Relaxed surfaces of YHfSn (P4/nmm)

Miller indices refer to the conventional cell with roughly a = 4.4 Å, c = 8.2 Å. A slab's termination, or an adsorbate's site, needn't be the most stable one. Unless it was free, the lattice is the bulk crystal's, which may come from another functional.

A (001) slab (4 Hf, 4 Sn and 4 Y atoms, net moment 0.4 μB), relaxed in r2SCAN:
12
Lattice="4.3561 0 0 0 4.3561 0 0 0 28.9904" pbc="T T F"
Y 1.089 1.089 7.75
Sn 3.267 3.267 8.207
Hf 3.267 1.089 10.406
Hf 1.089 3.267 10.406
Sn 1.089 1.089 12.577
Y 3.267 3.267 13.174
Y 1.089 1.089 15.816
Sn 3.267 3.267 16.413
Hf 3.267 1.089 18.584
Hf 1.089 3.267 18.584
Sn 1.089 1.089 20.784
Y 3.267 3.267 21.24

A (001) slab with H added as an adsorbate (1 H, 8 Hf, 8 Sn and 8 Y atoms, net moment 1.7 μB), relaxed in r2SCAN with the first 12 atoms held:
25
Lattice="4.3561 4.3561 0 -4.3561 4.3561 0 0 0 28.9904" pbc="T T F"
Y 1.089 1.089 6.5
Y 1.089 5.445 6.5
Sn -1.089 3.267 6.957
Sn 3.267 3.267 6.957
Hf -1.089 1.089 9.156
Hf -3.267 3.267 9.156
Hf 1.089 3.267 9.156
Hf -1.089 5.445 9.156
Sn 1.089 1.089 11.327
Sn 1.089 5.445 11.327
Y -1.089 3.267 11.924
Y 3.267 3.267 11.924
Y -3.264 5.445 14.554
Y 1.086 5.445 14.554
Sn -1.089 3.271 15.173
Sn -1.089 7.62 15.174
Hf -1.089 1.089 17.273
Hf -3.267 3.267 17.347
Hf 1.089 3.267 17.347
Hf -1.089 5.445 17.341
Sn 0.916 1.089 19.452
Sn 1.262 5.446 19.452
Y -1.089 3.545 20.144
Y -1.089 7.346 20.144
H -1.089 5.445 21.278
